Relaxed structures from a DFT study of W on Al's site in Al2O3 (R-3c)

They can include metastable forms and reference structures, such as a clean host or a free molecule. Learned potentials proposed many of the starting structures, and made any amorphous part.

A periodic cell (Al75O114W, net moment 3 μB), relaxed in r2SCAN:
190
Lattice="4.7594 10.9914 -4.332 7.1392 -9.6175 -4.332 -11.8986 -1.3739 -4.332" pbc="T T T"
O -0.734 -1.487 -11.908
O 1.649 0.113 -11.918
O -0.921 1.376 -11.916
Al -0.001 -0.001 -11.076
Al 0.004 -2.748 -10.586
Al -2.38 1.374 -10.588
Al 2.379 1.374 -10.6
O 3.107 -2.861 -9.751
O -4.025 -1.262 -9.753
O 0.729 -1.263 -9.752
O 5.488 -1.262 -9.751
O -1.458 -0.001 -9.751
O 3.301 0 -9.756
O 0.729 1.262 -9.756
O 5.488 1.263 -9.752
O -1.652 2.861 -9.751
O 3.108 2.859 -9.756
O 0.921 4.121 -9.752
O -1.649 -5.378 -9.742
O -3.836 -4.116 -9.741
O 0.922 -4.123 -9.743
O -1.647 -2.857 -9.747
O -4.027 1.263 -9.746
O -3.836 4.119 -9.745
O -1.652 5.384 -9.743
Al -4.765 -5.486 -8.896
Al 0.001 -5.495 -8.902
Al -2.379 -1.374 -8.908
Al 2.381 -1.375 -8.92
Al 7.138 -1.373 -8.908
Al -4.754 2.747 -8.902
Al -0.002 2.746 -8.92
Al 4.758 2.749 -8.92
Al -2.38 6.867 -8.902
Al -4.758 -8.235 -8.415
Al -2.378 -4.124 -8.421
Al 2.376 -4.123 -8.423
Al -4.752 0.001 -8.418
Al -0.006 0 -8.429
Al 4.761 -0.005 -8.429
Al 9.519 0.002 -8.421
Al -2.379 4.124 -8.423
Al 2.382 4.126 -8.429
Al -4.768 8.241 -8.415
O -0.923 -9.62 -7.586
O -3.107 -8.355 -7.586
O -5.493 -6.758 -7.571
O -0.728 -6.761 -7.584
O -3.301 -5.492 -7.576
O 1.458 -5.496 -7.58
O -5.491 -4.239 -7.577
O -0.728 -4.236 -7.581
O 4.022 -4.23 -7.579
O -3.099 -2.641 -7.58
O 1.645 -2.64 -7.584
O 6.409 -2.633 -7.583
O -5.634 -1.403 -7.588
O -0.921 -1.373 -7.583
O 3.839 -1.39 -7.603
O 8.595 -1.363 -7.58
O -3.106 -0.113 -7.583
O 1.652 -0.118 -7.601
O 6.408 -0.111 -7.583
O -5.467 1.495 -7.575
O -0.744 1.491 -7.603
O 4.034 1.489 -7.601
O 8.791 1.487 -7.581
O 1.451 2.749 -7.601
O 6.223 2.745 -7.584
O -3.295 2.753 -7.579
O -5.485 4.012 -7.579
O -0.73 4.017 -7.584
O 4.042 4.02 -7.603
O 8.789 4.01 -7.58
O -7.863 5.608 -7.577
O -3.109 5.607 -7.58
O 1.651 5.605 -7.583
O -5.68 6.865 -7.571
O -0.925 6.869 -7.581
O -3.112 8.132 -7.584
Al 2.379 1.374 -6.801
Al -7.141 -6.871 -6.738
Al -2.38 -6.869 -6.744
Al 2.378 -6.868 -6.738
Al -4.745 -2.762 -6.738
Al -0.007 -2.751 -6.739
Al 4.762 -2.748 -6.743
Al 9.523 -2.728 -6.738
Al -7.11 1.402 -6.718
Al -2.382 1.371 -6.743
Al 7.144 1.369 -6.739
Al -4.758 5.495 -6.738
Al 0 5.502 -6.739
Al 4.758 5.498 -6.743
Al -2.379 9.617 -6.744
Al 2.377 -9.613 -6.254
Al -4.762 -5.5 -6.254
Al 0 -5.497 -6.256
Al 4.748 -5.487 -6.254
Al -2.385 -1.379 -6.26
Al 2.377 -1.403 -6.28
Al 7.146 -1.376 -6.26
Al -4.746 2.753 -6.254
Al -0.025 2.764 -6.28
Al 4.785 2.76 -6.28
Al -2.381 6.87 -6.256
Al 2.377 6.876 -6.26
Al 7.136 6.855 -6.254
Al -7.11 -1.372 -6.238
Al -9.536 2.772 -6.238
O 3.181 0.052 -5.496
O 0.834 1.34 -5.496
O 3.122 2.729 -5.496
O 3.109 -8.132 -5.411
O 0.923 -6.87 -5.419
O 5.672 -6.865 -5.413
O -1.652 -5.607 -5.419
O 3.105 -5.608 -5.413
O 7.854 -5.59 -5.382
O -8.79 -4.021 -5.413
O -4.031 -4.015 -5.415
O 0.727 -4.015 -5.414
O 5.484 -4.011 -5.411
O -6.213 -2.753 -5.41
O -1.461 -2.754 -5.421
O 3.3 -2.758 -5.417
O -8.789 -1.49 -5.426
O -4.027 -1.491 -5.409
O 0.727 -1.493 -5.419
O 5.502 -1.5 -5.418
O -6.389 0.115 -5.382
O -1.671 0.106 -5.418
O -8.595 1.377 -5.426
O -3.836 1.377 -5.411
O 5.688 1.376 -5.419
O -6.402 2.642 -5.413
O -1.659 2.642 -5.417
O -4.03 4.236 -5.413
O 0.723 4.238 -5.419
O 5.497 4.237 -5.417
O -1.461 5.499 -5.414
O 3.306 5.515 -5.418
O 0.725 6.763 -5.421
O 5.49 6.755 -5.411
O 3.102 8.354 -5.409
O 0.917 9.619 -5.415
Al 4.757 -8.243 -4.57
Al -2.381 -4.123 -4.576
Al 2.375 -4.126 -4.57
Al -9.519 0 -4.59
Al -4.748 -0.001 -4.564
Al -0.046 -0.033 -4.571
Al 4.81 -0.023 -4.571
Al -2.382 4.127 -4.57
Al 2.373 4.177 -4.571
Al 4.752 8.234 -4.564
Al 2.381 -6.872 -4.091
Al -0.003 -2.755 -4.086
Al 4.756 -2.755 -4.09
Al -4.762 -2.749 -4.089
Al -7.133 1.368 -4.083
Al -2.385 1.38 -4.09
W 2.379 1.374 -4.091
Al -0.006 5.502 -4.086
Al 4.767 5.496 -4.09
O -0.925 -4.124 -3.251
O -0.779 -1.29 -3.256
O 4.034 -1.264 -3.253
O -0.733 1.259 -3.252
O 3.836 4.126 -3.252
O 1.651 5.44 -3.256
O 1.651 -5.393 -3.247
O 3.837 -4.126 -3.247
O -3.118 -2.866 -3.248
O 1.648 -2.883 -3.243
O -5.486 -1.266 -3.244
O 1.358 -0.152 -3.197
O -3.306 0.004 -3.245
O -5.487 1.266 -3.239
O 4.211 1.252 -3.197
O -3.113 2.861 -3.247
O 1.569 3.02 -3.197
O -0.942 4.136 -3.243
Al -2.4 -1.38 -2.406
Al 2.389 -1.414 -2.386
Al -0.04 2.759 -2.386
Al -0.014 -0.027 -1.906
O 0.914 -1.395 -1.05
O -1.658 -0.113 -1.078
O 0.724 1.486 -1.094
